Relaxed surfaces of SrZnC2O6 (R-3)

Miller indices refer to the conventional cell with roughly a = 5.0 Å, c = 17.0 Å. A slab's termination, or an adsorbate's site, needn't be the most stable one. Unless it was free, the lattice is the bulk crystal's, which may come from another functional.

A (10-14) slab (8 C, 24 O, 4 Sr and 4 Zn atoms), relaxed in r2SCAN:
40
Lattice="4.9068 0 0 0 7.9272 0 0 0 26.2163" pbc="T T F"
O 0.917 3.956 8.048
O 4.695 7.754 7.974
C 0.162 0.905 8.528
O 1.447 1.156 8.579
O 3.71 4.488 8.61
Sr 2.422 6.731 8.631
Zn 2.481 2.876 8.833
C 0.089 4.582 8.784
O 4.242 1.701 9.128
O 0.536 5.407 9.678
O 2.063 3.008 10.826
O 3.275 7.017 10.969
O 1.186 7.567 11.514
Sr 4.821 1.834 11.593
C 2.477 3.962 11.599
Zn 0.006 5.839 11.603
C 2.452 7.666 11.723
O 3.742 4.123 11.753
O 1.646 4.668 12.265
O 2.906 0.547 12.607
O 4.454 6.195 13.61
O 0.808 2.075 13.952
O 3.618 2.62 14.463
C 0.001 7.004 14.493
Zn 2.447 0.903 14.613
C 4.883 2.78 14.618
Sr 2.539 4.908 14.623
O 1.267 7.103 14.703
O 4.085 7.653 15.247
O 0.391 3.735 15.39
O 1.917 1.336 16.538
O 3.118 5.042 17.089
C 2.364 2.161 17.433
Zn 4.879 3.867 17.383
Sr 0.032 0.012 17.586
O 3.65 2.255 17.606
O 1.006 5.586 17.637
C 2.292 5.838 17.689
O 1.537 2.786 18.168
O 2.665 6.916 18.242

A (0001) slab (12 C, 36 O, 6 Sr and 6 Zn atoms), relaxed in r2SCAN:
60
Lattice="4.9068 0 0 0 8.4988 0 0 0 32.0326" pbc="T T F"
O 2.664 0.067 8.112
Zn 4.569 8.388 8.4
O 1.028 7.079 8.512
C 2.288 7.381 8.518
O 3.154 6.57 8.925
O 3.9 3.205 9.133
C 0.134 2.711 9.311
O 0.275 1.377 9.401
O 1.173 3.399 9.527
Sr 4.85 5.443 10.363
Sr 2.567 1.597 10.599
O 4.071 7.552 11.738
O 2.014 5.366 11.9
O 1.275 8.283 11.868
C 0.007 -0.001 11.987
O 3.767 3.992 12.08
C 2.492 4.199 12.142
O 4.472 1.173 12.25
O 1.732 3.188 12.352
Zn 2.418 7.092 13.111
Zn 0.029 2.832 13.416
O 0.648 6.76 14.24
C 4.805 5.725 14.332
O 3.521 5.846 14.301
O 2.825 0.149 14.497
O 0.408 4.56 14.532
C 2.526 1.39 14.624
O 1.304 1.767 14.749
O 3.468 2.266 14.757
Sr 0 0 16.016
Sr 2.453 4.249 16.016
O 1.439 6.233 17.275
O 3.602 6.732 17.284
C 2.381 7.109 17.408
O 4.499 3.939 17.5
O 2.082 8.35 17.535
O 1.386 2.653 17.732
C 0.101 2.774 17.7
O 4.259 1.738 17.792
Zn 4.878 5.667 18.617
Zn 2.488 1.407 18.921
O 3.175 5.311 19.68
O 0.435 7.326 19.783
C 2.415 4.3 19.891
C 4.9 0.001 20.046
O 1.14 4.507 19.953
O 2.893 3.133 20.133
O 3.631 0.216 20.164
O 0.836 0.947 20.294
Sr 2.34 6.901 21.434
Sr 0.056 3.056 21.67
O 3.734 5.1 22.506
O 4.632 7.122 22.631
C 4.773 5.787 22.721
O 1.006 5.294 22.9
O 1.752 1.929 23.107
C 2.619 1.118 23.515
O 3.879 1.42 23.52
Zn 0.337 0.111 23.632
O 2.242 8.432 23.921
